Relaxed structures from a DFT study of Ru on Y's site in YAl3N4 (Cm)

They can include metastable forms and reference structures, such as a clean host or a free molecule. Learned potentials proposed many of the starting structures, and made any amorphous part.

A periodic cell (Al27N36RuY8, charge -1), relaxed in r2SCAN:
72
Lattice="0 -9.8123 0 9.1326 0 5.0285 -8.6343 -4.9061 5.0669" pbc="T T T"
Y 0.042 -6.748 0.05
Y 0.042 -3.059 0.05
N 0.152 -4.905 1.221
N 0.181 -8.435 1.436
N 0.181 -1.38 1.444
Al 1.827 -4.905 2.047
Al 1.879 -8.271 2.116
Al 1.88 -1.542 2.117
Al -1.29 -4.904 2.39
Al -1.334 -11.358 2.463
Al -1.331 -8.264 2.461
N 4.783 -8.202 3.449
N -1.17 -6.561 3.371
N 4.741 -4.906 3.435
N -1.172 -3.248 3.374
N 4.786 -1.61 3.447
N -1.253 -9.811 3.565
N 1.285 -4.905 3.922
N 1.342 -11.433 4
N -4.655 -9.809 3.985
N 1.341 -8.192 3.998
N -4.652 -6.525 3.981
N -4.653 -3.281 3.981
Al 6.42 -8.201 4.449
Al 0.425 -6.561 4.442
Al 0.423 -3.249 4.444
Al 6.424 -1.607 4.45
Al -5.542 -11.458 4.483
Al 0.411 -9.813 4.518
Al -5.542 -8.163 4.483
Al -5.609 -4.904 4.516
Al 6.384 -4.904 4.466
Y -2.675 -6.543 5.011
Y 3.21 -4.905 5.031
Y -2.677 -3.27 5.011
Y -2.756 -9.813 5.125
Y 3.278 -8.179 5.065
Y 3.281 -1.629 5.063
N -2.558 -11.486 6.413
N 3.347 -9.811 6.415
N -2.557 -8.141 6.412
N 3.349 -6.524 6.402
N -2.511 -4.907 6.352
N 3.347 -3.284 6.401
N -5.833 -11.475 6.539
N 0.102 -9.811 6.536
N 6.028 -8.189 6.509
N -5.832 -8.149 6.539
N 0.108 -6.557 6.454
N 6.032 -4.903 6.501
N 0.109 -3.252 6.455
N 6.028 -1.618 6.508
N -5.708 -4.906 6.568
Al 5.055 -9.809 7.148
Al -0.845 -8.171 7.15
Al 5.058 -6.524 7.134
Al -0.788 -4.905 7.091
Al 5.057 -3.283 7.134
Al -0.846 -11.452 7.15
Al -4.026 -11.473 7.532
Al 1.854 -9.811 7.532
Al -4.025 -8.151 7.532
Al 1.826 -6.541 7.488
Al -3.972 -4.905 7.496
Al 1.826 -3.266 7.487
N 1.983 -11.453 8.486
N 1.983 -8.169 8.486
N 1.854 -4.902 8.451
N -1.293 -4.902 8.914
N -1.381 -11.446 9.025
N -1.382 -8.176 9.024
Ru 0.458 -4.915 10.038

A periodic cell (Al27N36RuY8, charge -1, atomic moments summing to 1.7 μB), relaxed in r2SCAN:
72
Lattice="0 -9.8123 0 9.1326 0 5.0285 -8.6343 -4.9061 5.0669" pbc="T T T"
Y 0.049 -6.71 0.037
Y 0.018 -3.103 0.028
N 0.156 -4.904 1.248
N 0.24 -8.391 1.374
N 0.122 -1.43 1.388
Al 1.905 -8.247 2.102
Al 1.835 -4.9 2.052
Al 1.837 -1.542 2.086
Al -1.279 -8.259 2.438
Al -1.291 -4.91 2.401
Al -1.34 -11.392 2.465
N 4.771 -8.207 3.446
N -1.155 -6.568 3.378
N 4.735 -4.918 3.431
N -1.187 -3.269 3.406
N -1.237 -9.811 3.53
N 4.741 -1.647 3.455
N 1.296 -4.903 3.933
N 1.308 -11.436 3.974
N -4.642 -9.794 3.981
N 1.342 -8.189 3.988
N -4.637 -6.512 3.984
N -4.633 -3.265 3.983
Al 0.437 -6.556 4.447
Al 0.418 -3.259 4.45
Al -5.521 -11.441 4.487
Al 0.41 -9.808 4.502
Al -5.53 -8.152 4.491
Al 6.407 -8.214 4.46
Al -5.569 -4.884 4.537
Al 6.371 -4.924 4.462
Al 6.373 -1.658 4.462
Y -2.666 -6.554 5.007
Y 3.222 -4.892 5.037
Y -2.681 -3.274 5.038
Y 3.238 -11.429 5.056
Y -2.737 -9.818 5.106
Y 3.272 -8.154 5.066
N -2.547 -11.477 6.414
N 3.358 -9.792 6.406
N -2.563 -8.151 6.406
N 3.354 -6.505 6.415
N -2.527 -4.926 6.362
N 3.354 -3.266 6.399
N -5.804 -11.456 6.532
N 0.109 -9.809 6.53
N 6.048 -8.19 6.504
N -5.837 -8.149 6.528
N 0.119 -6.545 6.485
N 6.033 -4.903 6.504
N 0.114 -3.269 6.489
N 6.024 -1.629 6.512
N -5.715 -4.911 6.565
Al 5.065 -9.806 7.142
Al 5.071 -6.525 7.137
Al -0.819 -4.922 7.117
Al 5.062 -3.272 7.138
Al -0.842 -11.453 7.156
Al -0.852 -8.174 7.153
Al -4.022 -11.473 7.529
Al 1.871 -9.789 7.527
Al -4.043 -8.165 7.522
Al 1.851 -6.512 7.529
Al -3.984 -4.929 7.513
Al 1.857 -3.245 7.512
N 2.005 -11.424 8.486
N 2 -8.153 8.49
N 1.93 -4.849 8.509
N -1.408 -4.972 8.938
N -1.39 -11.462 9.023
N -1.406 -8.202 9.017
Ru 0.386 -4.908 9.961

A periodic cell (Al27N36RuY8, charge -1, atomic moments summing to 3.4 μB), relaxed in r2SCAN:
72
Lattice="0 -9.8123 0 9.1326 0 5.0285 -8.6343 -4.9061 5.0669" pbc="T T T"
N 0.147 -4.9 1.266
N 0.172 -1.489 1.342
N 0.191 -8.291 1.373
Al 1.888 -8.228 2.081
Al 1.835 -4.904 2.051
Al 1.868 -1.573 2.068
Al -1.325 -8.22 2.428
Al -1.31 -4.902 2.409
Al -1.325 -1.579 2.422
N 4.734 -8.179 3.437
N -1.192 -6.547 3.401
N 4.722 -4.907 3.426
N -1.192 -3.254 3.395
N 4.72 -1.643 3.438
N -1.224 -9.808 3.481
N 1.285 -4.903 3.928
N -4.639 -9.812 3.966
N 1.318 -8.182 3.964
N -4.644 -6.532 3.978
N -4.644 -3.277 3.976
N 1.304 -1.627 3.953
Al 0.414 -6.55 4.447
Al 0.408 -3.26 4.446
Al -5.528 -11.452 4.479
Al 0.409 -9.809 4.472
Al -5.527 -8.172 4.477
Al 6.367 -8.19 4.454
Al -5.586 -4.905 4.525
Al 6.349 -4.907 4.452
Al 6.348 -1.639 4.453
Ru 8.906 -9.754 5.014
Y -2.694 -6.544 5.026
Y 3.209 -4.912 5.033
Y -2.692 -3.275 5.022
Y -8.611 -11.555 5.068
Y -2.723 -9.818 5.071
Y 3.242 -8.169 5.053
Y -8.61 -8.057 5.069
Y 3.225 -1.641 5.052
N -2.564 -11.468 6.393
N 3.352 -9.814 6.388
N -2.565 -8.167 6.396
N 3.347 -6.526 6.399
N -2.543 -4.91 6.365
N 3.343 -3.29 6.398
N -5.816 -11.455 6.52
N 0.101 -9.813 6.509
N -5.825 -8.165 6.517
N 6.022 -8.176 6.504
N 0.11 -6.547 6.491
N 6.025 -4.906 6.495
N 0.106 -3.271 6.494
N 6.017 -1.633 6.497
N -5.735 -4.905 6.558
Al -0.857 -11.454 7.139
Al 5.057 -9.811 7.126
Al -0.857 -8.173 7.14
Al 5.054 -6.531 7.135
Al -0.835 -4.912 7.123
Al 5.052 -3.281 7.132
Al -4.037 -11.458 7.514
Al 1.866 -9.813 7.505
Al -4.046 -8.171 7.509
Al 1.857 -6.522 7.526
Al -4 -4.91 7.513
Al 1.855 -3.297 7.532
N 2 -11.445 8.474
N 1.999 -8.182 8.473
N 1.941 -4.913 8.526
N -1.474 -4.925 8.933
N -1.414 -11.444 9.006
N -1.413 -8.182 9.009

A periodic cell (Al27N36RuY8, charge +1), relaxed in r2SCAN:
72
Lattice="0 -9.8123 0 9.1326 0 5.0285 -8.6343 -4.9061 5.0669" pbc="T T T"
Y 0.021 -6.65 0.027
Y 0.021 -3.183 0.026
N 0.141 -8.456 1.274
N 0.151 -4.915 1.269
N 0.141 -1.378 1.277
Al 1.867 -8.266 2.068
Al 1.842 -4.914 2.058
Al 1.868 -1.565 2.064
Al -1.358 -11.38 2.43
Al -1.357 -8.261 2.427
Al -1.326 -4.914 2.391
N -1.174 -6.583 3.35
N 4.723 -4.916 3.413
N -1.178 -3.246 3.353
N -1.25 -9.82 3.491
N 4.757 -8.204 3.455
N 4.754 -1.625 3.455
N 1.296 -8.198 3.92
N 1.291 -4.913 3.925
N 1.293 -1.63 3.914
N -4.658 -9.819 3.968
N -4.639 -6.53 3.985
N -4.643 -3.296 3.986
Al 0.422 -6.559 4.416
Al 0.419 -3.269 4.416
Al -5.534 -11.461 4.483
Al 0.389 -9.821 4.473
Al -5.533 -8.178 4.483
Al 6.352 -8.155 4.487
Al 6.349 -4.914 4.451
Al 6.348 -1.672 4.489
Al -5.511 -4.914 4.556
Y 3.223 -8.18 5.043
Y -2.661 -6.542 5.022
Y 3.216 -4.916 5.029
Y -2.666 -3.286 5.025
Y 3.217 -1.651 5.043
Y -2.746 -9.824 5.086
N -2.567 -11.489 6.394
N 3.331 -9.822 6.379
N -2.569 -8.153 6.394
N 3.329 -6.529 6.416
N -2.512 -4.915 6.416
N 3.326 -3.302 6.418
N -5.852 -11.488 6.519
N 0.095 -9.819 6.505
N -5.851 -8.154 6.519
N 6.012 -8.19 6.493
N 0.116 -6.555 6.488
N -5.736 -4.913 6.545
N 6.014 -4.912 6.491
N 0.118 -3.274 6.486
N 6.012 -1.638 6.494
Al -0.86 -11.452 7.139
Al 5.034 -9.82 7.13
Al -0.862 -8.189 7.14
Al 5.052 -6.534 7.135
Al -0.795 -4.913 7.096
Al 5.049 -3.292 7.136
Al 1.836 -13.049 7.497
Al -4.041 -11.478 7.512
Al 1.853 -9.821 7.505
Al -4.042 -8.164 7.514
Al 1.838 -6.594 7.493
Al -4.005 -4.915 7.516
N 1.98 -11.451 8.489
N 1.982 -8.191 8.488
N 1.867 -4.915 8.599
N -1.398 -11.452 9.015
N -1.4 -8.185 9.016
N -1.284 -4.912 9.061
Ru 0.469 -4.92 9.95

A periodic cell (Al27N36RuY8, charge +1, atomic moments summing to 1.7 μB), relaxed in r2SCAN:
72
Lattice="0 -9.8123 0 9.1326 0 5.0285 -8.6343 -4.9061 5.0669" pbc="T T T"
Y 0.02 -6.638 0.024
Y 0.021 -3.172 0.023
N 0.123 -8.424 1.331
N 0.143 -4.905 1.264
N 0.124 -1.385 1.332
Al 1.877 -8.24 2.084
Al 1.835 -4.905 2.063
Al 1.878 -1.571 2.084
Al -1.386 -11.383 2.447
Al -1.386 -8.237 2.446
Al -1.333 -4.904 2.397
N -1.189 -6.565 3.362
N 4.722 -4.907 3.418
N -1.188 -3.242 3.363
N 4.77 -1.611 3.449
N -1.243 -9.81 3.487
N 4.77 -8.203 3.451
N 1.305 -8.189 3.929
N 1.279 -4.904 3.925
N 1.305 -1.622 3.929
N -4.658 -9.81 3.973
N -4.651 -6.521 3.98
N -4.652 -3.287 3.98
Al 0.414 -6.553 4.426
Al 0.413 -3.256 4.427
Al -5.538 -11.453 4.478
Al 0.397 -9.812 4.477
Al -5.539 -8.168 4.478
Al 6.378 -8.165 4.477
Al -5.541 -4.904 4.524
Al 6.348 -4.905 4.455
Al 6.378 -1.645 4.476
Y 3.236 -8.169 5.046
Y -2.676 -6.532 5.031
Y 3.207 -4.907 5.029
Y -2.678 -3.282 5.03
Y 3.237 -1.642 5.046
Y -2.74 -9.815 5.087
N -2.57 -11.478 6.396
N 3.327 -9.812 6.386
N -2.57 -8.151 6.395
N 3.327 -6.523 6.408
N -2.507 -4.907 6.415
N 3.326 -3.289 6.409
N -5.856 -11.477 6.523
N 0.092 -9.812 6.501
N 6.009 -8.182 6.494
N -5.857 -8.146 6.523
N 0.109 -6.552 6.472
N -5.759 -4.905 6.537
N 6.013 -4.903 6.49
N 0.11 -3.259 6.473
N 6.009 -1.626 6.492
Al -0.859 -11.446 7.134
Al 5.029 -9.81 7.132
Al -0.859 -8.178 7.135
Al 5.043 -6.523 7.13
Al -0.784 -4.905 7.114
Al 5.043 -3.284 7.13
Al -4.036 -11.469 7.519
Al 1.845 -9.813 7.504
Al -4.036 -8.157 7.518
Al 1.825 -6.572 7.481
Al -4.002 -4.906 7.507
Al 1.825 -3.241 7.483
N 1.971 -11.445 8.488
N 1.971 -8.18 8.487
N 1.843 -4.907 8.528
N -1.393 -11.443 9.015
N -1.392 -8.179 9.015
N -1.215 -4.904 9.042
Ru 0.55 -4.907 10.061

A periodic cell (Al27N36RuY8, charge +3), relaxed in r2SCAN:
72
Lattice="0 -9.8123 0 9.1326 0 5.0285 -8.6343 -4.9061 5.0669" pbc="T T T"
Y 0.029 -6.613 0.015
Y 0.029 -3.211 0.016
N 0.118 -8.472 1.242
N 0.118 -1.354 1.249
N 0.142 -4.912 1.28
Al 1.938 -8.223 2.072
Al 1.846 -4.912 2.066
Al 1.939 -1.603 2.076
Al -1.434 -8.218 2.421
Al -1.356 -4.916 2.39
Al -1.435 -1.614 2.424
N -1.189 -9.822 3.38
N -1.194 -6.582 3.351
N 4.717 -4.917 3.416
N -1.191 -3.248 3.354
N 4.767 -8.201 3.455
N 4.767 -1.636 3.453
N 1.301 -8.189 3.876
N 1.284 -4.912 3.922
N 1.302 -1.636 3.879
N -4.623 -9.819 3.967
N -4.659 -6.523 3.995
N -4.658 -3.303 3.995
Al 0.422 -9.819 4.436
Al 0.419 -6.554 4.404
Al 0.419 -3.27 4.407
Al -5.518 -11.446 4.485
Al -5.518 -8.192 4.485
Al 6.348 -8.119 4.497
Al 6.334 -4.913 4.454
Al 6.349 -1.708 4.496
Al -5.5 -4.913 4.574
Y -2.674 -9.825 5.037
Y 3.221 -8.164 5.044
Y -2.671 -6.534 5.04
Y 3.209 -4.913 5.038
Y -2.675 -3.301 5.04
Y 3.224 -1.667 5.043
N -2.569 -11.474 6.378
N 3.318 -9.822 6.367
N -2.569 -8.175 6.376
N 3.303 -6.523 6.439
N 3.304 -3.304 6.441
N -5.855 -11.475 6.511
N 0.093 -9.822 6.466
N -5.855 -8.162 6.511
N 5.987 -8.175 6.484
N 0.12 -6.562 6.493
N -5.752 -4.912 6.548
N -2.487 -4.917 6.459
N 5.999 -4.913 6.489
N 0.122 -3.268 6.494
N 5.987 -1.651 6.482
Al -0.863 -11.447 7.129
Al 5.014 -9.819 7.119
Al -0.861 -8.196 7.128
Al 5.029 -6.52 7.143
Al -0.758 -4.913 7.083
Al 5.029 -3.307 7.143
Al 1.82 -13.024 7.503
Al -4.033 -11.465 7.509
Al 1.842 -9.825 7.483
Al -4.033 -8.183 7.507
Al 1.82 -6.622 7.502
Al -3.993 -4.917 7.537
N 1.976 -11.433 8.502
N 1.975 -8.215 8.501
N 1.8 -4.916 8.669
N -1.383 -11.439 9.012
N -1.381 -8.199 9.01
N -1.196 -4.912 9.154
Ru 0.506 -4.918 10.071

A periodic cell (Al27N36RuY8, charge +3, atomic moments summing to 1.7 μB), relaxed in r2SCAN:
72
Lattice="0 -9.8123 0 9.1326 0 5.0285 -8.6343 -4.9061 5.0669" pbc="T T T"
N 0.12 -8.449 1.206
N 0.12 -1.362 1.207
N 0.149 -4.904 1.292
Al 1.94 -8.225 2.075
Al 1.85 -4.904 2.069
Al 1.938 -1.585 2.073
Al -1.422 -11.395 2.432
Al -1.422 -8.225 2.43
Al -1.352 -4.904 2.389
N -1.187 -6.579 3.34
N -1.189 -3.229 3.341
N -1.219 -9.809 3.416
N 4.712 -4.907 3.419
N 4.767 -8.192 3.469
N 4.763 -1.621 3.47
N 1.293 -8.186 3.872
N 1.284 -4.904 3.924
N 1.29 -1.622 3.87
N -4.642 -9.81 3.969
N -4.647 -6.516 4.001
N -4.647 -3.292 4.001
Al 0.399 -9.81 4.441
Al 0.419 -6.548 4.397
Al 0.417 -3.262 4.396
Al -5.525 -11.445 4.484
Al -5.524 -8.177 4.485
Al 6.333 -8.095 4.52
Al 6.328 -4.906 4.456
Al 6.33 -1.715 4.52
Al -5.48 -4.905 4.586
Y 3.211 -8.16 5.048
Y -2.662 -6.523 5.043
Y 3.205 -4.909 5.039
Y -2.665 -3.293 5.044
Y 3.206 -1.654 5.048
Y -8.611 -11.481 5.075
Y -2.711 -9.813 5.063
Y -8.612 -8.142 5.073
N -2.568 -11.474 6.385
N 3.319 -9.813 6.366
N -2.569 -8.154 6.386
N 3.308 -6.514 6.44
N 3.307 -3.3 6.441
N -5.854 -11.474 6.515
N 0.094 -9.812 6.474
N 5.996 -8.171 6.493
N -5.854 -8.147 6.516
N 0.123 -6.551 6.489
N -2.487 -4.908 6.466
N 6 -4.903 6.493
N 0.125 -3.261 6.488
N 5.996 -1.638 6.492
N -5.74 -4.905 6.555
Al -0.863 -11.437 7.13
Al 5.011 -9.812 7.129
Al -0.863 -8.187 7.131
Al -0.754 -4.905 7.074
Al 5.032 -6.511 7.151
Al 5.03 -3.298 7.152
Al 1.817 -13.004 7.491
Al -4.029 -11.458 7.514
Al 1.844 -9.812 7.485
Al -4.03 -8.167 7.515
Al 1.818 -6.621 7.488
Al -3.989 -4.906 7.545
N 1.976 -11.428 8.496
N 1.976 -8.197 8.497
N 1.83 -4.904 8.701
N -1.391 -11.433 9.015
N -1.393 -8.188 9.015
N -1.186 -4.903 9.139
Ru 0.49 -4.906 10.051

A periodic cell (Al27N36RuY8, charge -3), relaxed in r2SCAN:
72
Lattice="0 -9.8123 0 9.1326 0 5.0285 -8.6343 -4.9061 5.0669" pbc="T T T"
N 0.149 -4.907 1.247
N 0.098 -8.409 1.397
N 0.099 -1.405 1.397
Al 1.785 -8.362 2.132
Al 1.828 -4.905 2.062
Al 1.786 -1.446 2.129
Al -1.337 -4.905 2.375
Al -1.352 -11.37 2.475
N 2.924 -9.811 2.516
Al -1.354 -8.252 2.474
Al 4.768 -9.813 2.673
N -1.242 -6.526 3.392
N 4.771 -4.907 3.431
N -1.242 -3.284 3.393
N 4.929 -8.104 3.528
N 4.927 -1.71 3.528
N -1.314 -9.811 3.57
N -4.696 -9.808 3.93
N -4.627 -6.526 3.905
N 1.277 -4.903 3.948
N -4.63 -3.28 3.902
N 1.145 -11.469 4.032
N 1.148 -8.148 4.03
Al -5.692 -4.906 4.238
Al -5.542 -11.485 4.434
Al -5.542 -8.135 4.435
Al 0.322 -9.81 4.545
Al 6.49 -8.197 4.546
Al 0.35 -6.53 4.469
Al 6.421 -4.904 4.472
Al 0.349 -3.277 4.47
Al 6.49 -1.612 4.547
Y 3.194 -8.23 4.852
Ru -8.018 -4.904 4.947
Y 3.192 -1.578 4.851
Y 3.236 -4.906 5.033
Y -8.502 -11.652 5.099
Y -2.825 -9.813 5.106
Y -8.503 -7.974 5.101
Y -2.712 -6.514 5.055
Y -2.717 -3.3 5.053
N 3.347 -9.812 6.295
N 3.357 -6.623 6.29
N 3.357 -3.189 6.286
N -2.552 -11.471 6.401
N -2.552 -8.156 6.402
N -2.531 -4.907 6.445
N -5.822 -11.485 6.536
N 0.081 -9.811 6.546
N 6.043 -8.195 6.538
N -5.822 -8.135 6.537
N 0.051 -6.563 6.471
N 5.999 -4.904 6.455
N 0.053 -3.248 6.473
N 6.043 -1.611 6.54
Al 5.033 -9.81 7.089
Al 5.053 -6.579 7.071
Al 5.052 -3.229 7.07
Al -0.849 -11.445 7.167
Al -0.849 -8.178 7.167
Al -0.788 -4.904 7.24
Al 1.821 -6.604 7.366
Al 1.823 -3.209 7.366
Al 1.882 -9.812 7.454
Al -3.991 -11.47 7.554
Al -3.993 -8.155 7.554
N 1.93 -4.907 8.111
N 2.012 -11.435 8.407
N 2.011 -8.189 8.408
N -1.308 -11.43 9.052
N -1.308 -8.191 9.052
N -1.292 -4.904 9.075

A periodic cell (Al27N36RuY8, charge -3, atomic moments summing to 1.8 μB), relaxed in r2SCAN:
72
Lattice="0 -9.8123 0 9.1326 0 5.0285 -8.6343 -4.9061 5.0669" pbc="T T T"
N 0.136 -4.905 1.249
N 0.096 -8.354 1.403
N 0.1 -1.453 1.403
Al 1.808 -4.905 2.065
Al 1.775 -8.293 2.153
Al 1.776 -1.517 2.156
N 2.88 -9.81 2.364
Al -1.342 -4.905 2.381
Al -1.356 -11.38 2.468
Al -1.357 -8.239 2.47
Al 4.722 -9.813 2.626
N -1.264 -6.522 3.409
N 4.746 -4.907 3.44
N -1.261 -3.284 3.407
N 4.895 -8.121 3.507
N 4.893 -1.694 3.507
N -1.31 -9.811 3.552
N -4.697 -9.809 3.929
N -4.645 -6.526 3.89
N -4.644 -3.282 3.888
N 1.153 -11.474 4.042
N 1.152 -8.146 4.04
N 1.258 -4.904 3.951
Al -5.704 -4.906 4.165
Al -5.554 -11.485 4.426
Al -5.554 -8.138 4.427
Al 0.316 -9.811 4.532
Al 6.47 -8.205 4.522
Al 0.332 -6.532 4.476
Al 6.4 -4.905 4.468
Al 0.333 -3.277 4.476
Al 6.469 -1.606 4.522
Y 3.192 -8.223 4.868
Ru -8.012 -4.899 4.94
Y 3.193 -1.588 4.872
Y 3.21 -4.905 5.045
Y -8.524 -11.643 5.074
Y -2.821 -9.812 5.09
Y -8.526 -7.979 5.077
Y -2.741 -6.525 5.055
Y -2.74 -3.292 5.054
N 3.346 -9.81 6.298
N 3.359 -6.631 6.285
N 3.358 -3.183 6.285
N -2.572 -11.464 6.398
N -2.572 -8.165 6.4
N -2.544 -4.909 6.433
N -5.83 -11.479 6.541
N 0.069 -9.812 6.535
N 6.042 -8.198 6.527
N -5.831 -8.143 6.541
N 0.039 -6.573 6.466
N 5.993 -4.905 6.455
N 0.039 -3.24 6.468
N 6.04 -1.609 6.527
Al 5.033 -9.809 7.088
Al 5.054 -6.584 7.061
Al 5.054 -3.226 7.06
Al -0.867 -11.444 7.157
Al -0.866 -8.18 7.157
Al -0.796 -4.906 7.224
Al 1.87 -9.811 7.445
Al 1.811 -6.612 7.366
Al 1.811 -3.203 7.369
Al -4.009 -11.464 7.552
Al -4.011 -8.163 7.552
N 1.922 -4.909 8.039
N 2.008 -11.426 8.396
N 2.006 -8.198 8.398
N -1.34 -11.431 9.038
N -1.34 -8.19 9.039
N -1.313 -4.906 9.051

A periodic cell (Al27N36RuY8, charge -2, atomic moments summing to 0.9 μB), relaxed in r2SCAN:
72
Lattice="0 -9.8123 0 9.1326 0 5.0285 -8.6343 -4.9061 5.0669" pbc="T T T"
N 0.147 -4.906 1.241
N 0.129 -8.43 1.399
N 0.132 -1.381 1.399
N 2.913 -9.81 2.132
Al 1.824 -4.905 2.064
Al 1.817 -8.29 2.16
Al 1.818 -1.519 2.161
Al -1.325 -4.905 2.383
Al -1.344 -11.361 2.468
Al -1.345 -8.261 2.47
N -1.223 -6.543 3.384
N 4.757 -4.907 3.441
N -1.221 -3.266 3.385
N 4.883 -8.143 3.51
N 4.882 -1.671 3.509
N -1.287 -9.812 3.569
N -4.649 -6.519 3.928
N 1.272 -4.904 3.944
N -4.65 -3.287 3.926
N 1.215 -11.463 4.028
N -4.686 -9.808 3.956
N 1.214 -8.156 4.026
Al -5.693 -4.905 4.238
Al -5.547 -11.477 4.451
Al 0.351 -9.811 4.538
Al 6.47 -8.208 4.516
Al -5.547 -8.143 4.452
Al 0.365 -6.539 4.467
Al 6.407 -4.904 4.474
Al 0.366 -3.269 4.468
Al 6.47 -1.6 4.516
Y 3.229 -8.213 4.937
Y 3.23 -1.597 4.939
Y -2.708 -6.516 5.046
Ru -8.062 -4.902 4.964
Y 3.221 -4.906 5.035
Y -2.709 -3.299 5.044
Y -8.533 -11.646 5.1
Y -2.8 -9.812 5.113
Y -8.535 -7.978 5.101
N 3.349 -9.811 6.347
N 3.359 -6.6 6.325
N 3.359 -3.214 6.323
N -2.564 -11.478 6.407
N -2.564 -8.149 6.408
N -2.515 -4.907 6.429
N -5.836 -11.481 6.547
N 0.082 -9.811 6.539
N 6.043 -8.195 6.535
N -5.836 -8.142 6.548
N 0.061 -6.573 6.46
N 6.008 -4.904 6.473
N 0.061 -3.237 6.462
N 6.042 -1.611 6.534
Al 5.044 -9.809 7.118
Al 5.061 -6.565 7.09
Al 5.061 -3.244 7.089
Al -0.857 -11.445 7.162
Al -0.857 -8.178 7.162
Al -0.78 -4.905 7.209
Al 1.81 -6.606 7.383
Al 1.81 -3.208 7.383
Al 1.864 -9.812 7.48
Al -4.005 -11.472 7.555
Al -4.007 -8.153 7.555
Al -3.917 -4.907 7.656
N 1.892 -4.907 8.132
N 1.998 -11.439 8.431
N 1.998 -8.186 8.432
N -1.335 -11.439 9.046
N -1.335 -8.181 9.046
N -1.259 -4.904 9.055

A periodic cell (Al27N36RuY8, charge -2, atomic moments summing to 2.5 μB), relaxed in r2SCAN:
72
Lattice="0 -9.8123 0 9.1326 0 5.0285 -8.6343 -4.9061 5.0669" pbc="T T T"
Y 0.024 -6.726 0.023
Y 0.019 -3.082 0.021
N 0.156 -4.905 1.243
N 0.221 -8.35 1.38
N 0.231 -1.475 1.403
Al 1.835 -4.903 2.042
Al 1.887 -8.256 2.091
Al 1.9 -1.559 2.101
Al -1.282 -8.252 2.419
Al -1.282 -4.905 2.404
Al -1.282 -1.563 2.424
N 4.736 -8.162 3.447
N -1.167 -6.557 3.392
N 4.727 -4.906 3.436
N -1.166 -3.257 3.399
N 4.749 -1.645 3.45
N -1.212 -9.812 3.517
N 1.297 -4.907 3.929
N -4.635 -9.81 3.98
N 1.337 -8.185 3.991
N -4.633 -6.531 3.988
N -4.63 -3.273 3.989
N 1.343 -1.629 4
Al 0.428 -6.555 4.449
Al -5.523 -11.452 4.496
Al 0.429 -9.814 4.496
Al -5.521 -8.168 4.498
Al 6.389 -8.18 4.46
Al 6.363 -4.904 4.457
Al 0.432 -3.256 4.452
Al 6.409 -1.619 4.466
Al -5.577 -4.902 4.55
Ru 8.808 -0.037 4.907
Y -2.674 -6.557 5.011
Y 3.217 -4.904 5.042
Y -2.673 -3.256 5.015
Y -2.722 -9.812 5.083
Y 3.259 -8.173 5.071
Y 3.272 -1.633 5.07
N -2.54 -4.907 6.323
N -2.554 -11.463 6.404
N 3.361 -9.809 6.411
N -2.552 -8.162 6.4
N 3.354 -6.52 6.41
N 3.356 -3.289 6.41
N -5.805 -11.454 6.526
N 0.113 -9.81 6.53
N -5.798 -8.168 6.53
N 6.025 -8.173 6.517
N 0.115 -6.541 6.492
N 6.034 -4.903 6.508
N 0.119 -3.266 6.495
N 6.026 -1.632 6.524
N -5.692 -4.905 6.576
Al 5.07 -9.808 7.141
Al 5.063 -6.529 7.145
Al -0.837 -4.902 7.105
Al 5.065 -3.277 7.146
Al -0.849 -11.449 7.156
Al -0.849 -8.173 7.154
Al -4.036 -11.456 7.52
Al 1.876 -9.81 7.534
Al -4.027 -8.165 7.524
Al -3.955 -4.905 7.531
Al 1.865 -3.295 7.548
Al 1.861 -6.511 7.551
N 2.009 -11.447 8.49
N 2.01 -8.174 8.492
N 1.961 -4.901 8.539
N -1.565 -4.891 8.854
N -1.413 -11.429 9.012
N -1.416 -8.195 9.007

A periodic cell (Al27N36RuY8, atomic moments summing to 0.8 μB), relaxed in r2SCAN:
72
Lattice="0 -9.8123 0 9.1326 0 5.0285 -8.6343 -4.9061 5.0669" pbc="T T T"
Y 0.032 -6.694 0.046
Y 0.036 -3.12 0.043
N 0.154 -4.907 1.25
N 0.153 -8.436 1.372
N 0.153 -1.382 1.375
Al 1.867 -8.266 2.1
Al 1.837 -4.908 2.058
Al 1.866 -1.554 2.1
Al -1.304 -4.907 2.399
Al -1.341 -11.371 2.461
Al -1.341 -8.255 2.458
N -1.17 -6.566 3.372
N 4.735 -4.911 3.426
N -1.171 -3.249 3.375
N -1.253 -9.813 3.54
N 4.773 -8.205 3.455
N 4.773 -1.614 3.454
N 1.291 -4.908 3.929
N -4.655 -9.813 3.98
N 1.32 -8.193 3.967
N -4.638 -6.527 3.983
N -4.64 -3.286 3.983
N 1.319 -1.623 3.968
Al 0.425 -6.557 4.441
Al 0.425 -3.259 4.441
Al -5.535 -11.459 4.484
Al 0.4 -9.814 4.505
Al -5.534 -8.167 4.485
Al 6.39 -8.182 4.472
Al -5.546 -4.907 4.528
Al 6.37 -4.907 4.462
Al 6.391 -1.632 4.471
Y -2.664 -6.541 5.025
Y 3.218 -4.908 5.033
Y -2.668 -3.281 5.025
Y -2.753 -9.813 5.116
Y 3.253 -8.178 5.057
Y 3.252 -1.64 5.056
N -2.559 -11.487 6.411
N 3.341 -9.815 6.403
N -2.56 -8.144 6.412
N 3.346 -6.526 6.408
N -2.511 -4.91 6.391
N 3.345 -3.29 6.408
N -5.842 -11.481 6.532
N 0.101 -9.813 6.528
N 6.027 -8.191 6.505
N -5.84 -8.148 6.533
N 0.115 -6.553 6.476
N 6.029 -4.906 6.498
N 0.116 -3.262 6.476
N 6.029 -1.624 6.505
N -5.732 -4.91 6.55
Al 5.048 -9.814 7.142
Al 5.061 -6.529 7.134
Al -0.791 -4.907 7.11
Al 5.06 -3.284 7.134
Al -0.849 -11.451 7.151
Al -0.849 -8.177 7.152
Al -4.032 -11.477 7.527
Al 1.857 -9.815 7.526
Al -4.032 -8.155 7.528
Al 1.84 -6.562 7.493
Al -3.993 -4.91 7.505
Al 1.839 -3.254 7.492
N 1.984 -11.453 8.492
N 1.986 -8.176 8.491
N 1.874 -4.907 8.509
N -1.387 -11.45 9.026
N -1.387 -8.176 9.027
N -1.271 -4.906 8.989
Ru 0.499 -4.912 9.999
